Relaxed surfaces of Bi2Si3O9 (P63/m)

Miller indices refer to the conventional cell with roughly a = 6.8 Å, c = 9.5 Å. A slab's termination, or an adsorbate's site, needn't be the most stable one. Unless it was free, the lattice is the bulk crystal's, which may come from another functional.

A (0001) slab with H added as an adsorbate (4 Bi, 1 H, 18 O and 6 Si atoms, net moment 1 μB), relaxed in r2SCAN with the first 18 atoms held:
29
Lattice="6.8436 0 0 -3.4218 5.9267 0 0 0 24.4499" pbc="T T F"
Bi 0 3.951 6.215
O 0.802 2.381 7.239
O -1.761 4.041 7.239
O 0.959 5.431 7.239
O 1.49 0.327 8.696
O 5.815 1.127 8.696
Si 0.518 1.639 8.653
O 2.96 4.473 8.696
Si -2.261 4.659 8.653
Si 1.743 5.556 8.653
O 0.917 2.513 9.939
O -1.704 3.876 9.939
O 0.787 5.464 9.939
Bi 3.422 1.976 10.683
Bi 0 3.951 11.267
O 2.635 0.463 12.011
O 5.126 2.05 12.011
O 2.505 3.414 12.011
O 0.453 1.451 13.213
O -2.364 4.792 13.181
Si 1.675 0.37 13.285
Si 5.67 1.27 13.305
Si 2.941 4.278 13.294
O 1.959 5.588 13.324
O 2.373 0.574 14.733
O 5.233 1.93 14.719
H 4.5 2.568 14.722
O 2.9 3.489 14.709
Bi 1.822 2.185 15.916

A (0001) slab (4 Bi, 18 O and 6 Si atoms), relaxed in r2SCAN with the first 18 atoms held:
28
Lattice="6.8436 0 0 -3.4218 5.9267 0 0 0 24.4499" pbc="T T F"
Bi 0 3.951 6.215
O 0.802 2.381 7.239
O -1.761 4.041 7.239
O 0.959 5.431 7.239
O 1.49 0.327 8.696
O 5.815 1.127 8.696
Si 0.518 1.639 8.653
O 2.96 4.473 8.696
Si -2.261 4.659 8.653
Si 1.743 5.556 8.653
O 0.917 2.513 9.939
O -1.704 3.876 9.939
O 0.787 5.464 9.939
Bi 3.422 1.976 10.683
Bi 0 3.951 11.267
O 2.635 0.463 12.011
O 5.126 2.05 12.011
O 2.505 3.414 12.011
O 0.507 1.395 12.784
Si 1.624 0.319 13.224
Si 5.798 1.316 13.252
Si 2.81 4.291 13.323
O -2.457 4.748 13.316
O 1.922 5.679 13.309
O 2.064 0.695 14.749
O -0.92 2.03 14.725
O 2.33 3.554 14.684
Bi 1.02 2.254 15.612
